Relaxed structures: In0.8125Al0.1875Sb/In0.5Al0.5As0.125Sb0.875 on In0.5Al0.5Sb(001)

Each layer is strained to the substrate's lattice, and an alloy is one quasirandom cell.

Bulk In0.8125Al0.1875Sb, strained in its (001) plane (In0.8125Al0.1875Sb), relaxed in r2SCAN+rVV10:
{"group": "C2", "cell": {"a": 12.692, "b": 12.692, "c": 13.143, "beta": 90.0}, "sites": [["Al", "2a", 0, 0.7464, 0], ["Al", "4c", 0.0002, 0.5019, 0.752], ["In", "2a", 0, 0.254, 0], ["In", "2b", 0, 0.254, 0.5], ["In", "2b", 0, 0.7461, 0.5], ["In", "4c", 0.0006, 0.9979, 0.2482], ["In", "4c", 0.2462, 0.5001, 0.5002], ["In", "4c", 0.2465, 0.4998, 0.9996], ["In", "4c", 0.2482, 0.7496, 0.752], ["In", "4c", 0.2484, 0.7505, 0.2484], ["Sb", "4c", 0.1154, 0.6249, 0.8752], ["Sb", "4c", 0.1201, 0.6202, 0.3689], ["Sb", "4c", 0.1203, 0.3799, 0.131], ["Sb", "4c", 0.1207, 0.3806, 0.6327], ["Sb", "4c", 0.121, 0.8694, 0.1172], ["Sb", "4c", 0.1253, 0.1255, 0.8767], ["Sb", "4c", 0.1255, 0.8744, 0.6232], ["Sb", "4c", 0.126, 0.1251, 0.3751]]}

Bulk In0.5Al0.5As0.125Sb0.875, strained in its (001) plane (8 Al, 2 As, 8 In and 14 Sb atoms), relaxed in r2SCAN+rVV10:
32
Lattice="8.9746 0 0 0 8.9746 0 0 0 12.4176" pbc="T T T"
In 4.453 4.521 0.723
In 0.043 4.618 0.651
In 0.114 8.858 0.729
Al 4.346 8.916 0.819
Sb 6.644 8.951 2.194
Sb 6.753 4.504 2.299
As 2.328 8.852 2.298
Sb 2.231 4.595 2.408
In 2.273 2.117 3.822
Al 2.281 6.867 3.823
In 6.711 2.203 3.893
In 6.7 6.765 3.931
Sb 0.119 6.85 5.397
Sb 0.02 2.136 5.495
Sb 4.369 6.753 5.504
Sb 4.474 2.237 5.608
In 0.048 4.52 6.995
Al 4.446 4.54 7.043
Al 0.031 8.947 7.025
Al 4.462 8.935 7.056
Sb 6.751 8.858 8.475
Sb 6.664 4.597 8.569
Sb 2.228 8.954 8.568
Sb 2.319 4.506 8.664
Al 2.264 2.214 10.053
In 6.694 2.198 10.078
Al 2.156 6.758 10.132
Al 6.821 6.773 10.148
As 0.018 6.757 11.468
Sb 0.101 2.234 11.579
Sb 4.471 6.841 11.554
Sb 4.365 2.121 11.679

A superlattice of the two layers (15 Al, 3 As, 33 In and 45 Sb atoms), relaxed in r2SCAN:
96
Lattice="8.9746 0 0 0 8.9746 0 0 0 38.3465" pbc="T T T"
In 0.023 4.53 0.811
Al 4.469 4.521 0.833
In 4.499 8.961 0.883
In 8.966 8.938 0.953
Sb 2.329 4.492 2.411
Sb 6.653 4.597 2.411
Sb 2.273 0.008 2.556
Sb 6.703 8.878 2.605
In 2.282 2.295 4.142
In 6.7 2.304 4.078
In 2.281 6.692 4.143
Al 6.697 6.681 4.116
Sb 8.963 2.258 5.729
Sb 8.885 6.712 5.655
Sb 4.508 2.34 5.831
Sb 4.582 6.636 5.763
Al 4.506 4.505 7.374
In 8.963 4.505 7.377
In 4.505 8.959 7.366
In 8.957 8.953 7.365
Sb 2.335 4.498 8.928
Sb 6.644 4.489 8.95
Sb 2.252 8.966 9.036
Sb 6.723 8.973 9.06
In 2.279 2.286 10.672
In 6.699 2.284 10.668
In 2.28 6.69 10.674
In 6.696 6.691 10.67
Sb 8.962 2.278 12.303
Sb 8.968 6.689 12.289
Sb 4.504 2.34 12.405
Sb 4.494 6.632 12.396
In 8.943 8.962 13.916
Al 4.52 4.494 13.991
In 8.933 4.493 14.023
In 4.507 8.967 13.951
Sb 2.228 0.002 15.546
Sb 2.342 4.481 15.518
Sb 6.733 8.895 15.648
Sb 6.622 4.553 15.67
In 2.276 2.246 17.196
In 2.274 6.723 17.187
Al 6.691 6.75 17.23
In 6.69 2.212 17.279
Sb 8.904 6.727 18.734
Sb 4.545 6.829 18.838
Sb 0.035 2.236 18.855
Sb 4.438 2.127 18.959
In 0.011 4.522 20.447
In 4.476 4.513 20.431
In 0.099 8.927 20.489
Al 4.368 8.924 20.502
Sb 6.627 8.966 21.941
As 2.351 8.866 21.997
Sb 6.726 4.483 22.076
Sb 2.252 4.581 22.119
In 2.3 2.113 23.549
Al 2.288 6.87 23.517
In 6.68 2.192 23.662
In 6.7 6.772 23.662
Sb 0.131 6.852 25.103
Sb 0.029 2.133 25.204
Sb 4.361 6.754 25.22
Sb 4.46 2.234 25.373
In 0.053 4.52 26.702
Al 0.038 8.946 26.733
Al 4.441 4.55 26.771
Al 4.456 8.924 26.783
Sb 6.755 8.854 28.178
Sb 6.667 4.601 28.279
Sb 2.224 8.95 28.28
Sb 2.314 4.509 28.384
Al 2.264 2.209 29.759
In 6.693 2.195 29.78
Al 2.154 6.764 29.841
Al 6.823 6.777 29.853
As 0.018 6.769 31.165
Sb 0.103 2.226 31.277
Sb 4.469 6.851 31.255
Sb 4.364 2.114 31.382
In 0.05 4.623 32.741
In 4.445 4.524 32.823
In 0.115 8.857 32.855
Al 4.343 8.917 32.95
Sb 6.645 8.947 34.319
Sb 6.759 4.511 34.367
As 2.326 8.854 34.437
Sb 2.223 4.6 34.505
In 2.258 2.135 35.94
Al 2.281 6.854 35.946
In 6.733 2.228 35.97
In 6.706 6.744 36.031
Sb 0.112 6.797 37.506
Sb 0.006 2.19 37.614
Sb 4.382 6.679 37.599
Sb 4.496 2.316 37.657
